Tetragonal Cs2NiH5 from first principles

This crystal was modelled from Cs2CoF5 (P4/mmm; itself a constructed crystal) by replacing Co by Ni, then replacing F by H.

Our DFT code relaxed the cell in r2SCAN, with our DFT code's soft PAW datasets, plane waves to 500 eV, Gaussian smearing of 0.1 eV. A copy was also relaxed with PBEsol (our DFT code) and r2SCAN+rVV10 (our DFT code).

Computing times, on virtual CPUs of a shared AMD EPYC server
Method | k-points | One run
r2SCAN (our DFT code) | 5×5×5 | 49 s on 1 CPU
PBEsol (our DFT code) | 5×5×5 | 26 s on 1 CPU
rMS-RPBEl (VASP) | 5×5×5 | not given
r2SCAN+rVV10 (our DFT code) | 5×5×5 | 23 s on 1 CPU
HSE06 (our DFT code) | 5×5×5 | 69 s on 6 CPUs
HISS (our DFT code) | 5×5×5 | 44 s on 6 CPUs
PBEsol+DMFT (w2dynamics) | 10×6×6 | not given
One run is the wall time to compute the 16-atom cell from scratch, at fixed geometry with those k-points, plus any analysis of its bands, orbitals and charges, which differs between methods. DMFT's k-points and times are for primitive cells, which can have fewer atoms, and one run covers its bands and all the iterations of its loop.

A machine-learned potential finds that this structure, once disturbed, distorts and gains at least 26 meV per atom. The properties listed below are for a state with no moment on Ni. The density of states is a broadened average over interpolated bands, and can be 20% or more from the value at the Fermi level itself.

data_Cs2NiH5
_symmetry_space_group_name_H-M 'P4/mmm'
_symmetry_Int_Tables_number 123
_cell_length_a 6.347
_cell_length_b 6.347
_cell_length_c 3.803
_cell_angle_alpha 90
_cell_angle_beta 90
_cell_angle_gamma 90
loop_
_atom_site_label
_atom_site_fract_x
_atom_site_fract_y
_atom_site_fract_z
H1 0 0 0.5
H2 0.1699 0.1699 0
Ni1 0 0 0
Cs1 0 0.5 0.5

Formation energy (eV/atom): r2SCAN gives −0.199, PBEsol gives −0.189, r2SCAN+rVV10 gives −0.213
Volume per atom (Å³): r2SCAN gives 19.15, PBEsol gives 18.34, r2SCAN+rVV10 gives 18.67
Bulk modulus (GPa): r2SCAN gives 20, PBEsol gives 21
Density of states within 0.4 eV of E_F (states/eV per atom): r2SCAN gives 0.10, PBEsol gives 0.11, r2SCAN+rVV10 gives 0.11
Shear modulus (GPa): r2SCAN gives 13, PBEsol gives 13
Debye temperature from elasticity (K): r2SCAN gives 236, PBEsol gives 238

It has no band gap in r2SCAN. Dynamical mean-field theory (PBEsol+DMFT in w2dynamics; U = 8.9 eV and J = 0.93 eV on Ni d) describes the paramagnet at 600 K. Such results depend on U and J. The paramagnet is a Fermi liquid. It has a mass enhancement of 1.0 and no large unscreened d moment.

At 0 K, PBEsol finds it unstable, with imaginary vibration at the zone centre (down to 765i cm⁻¹).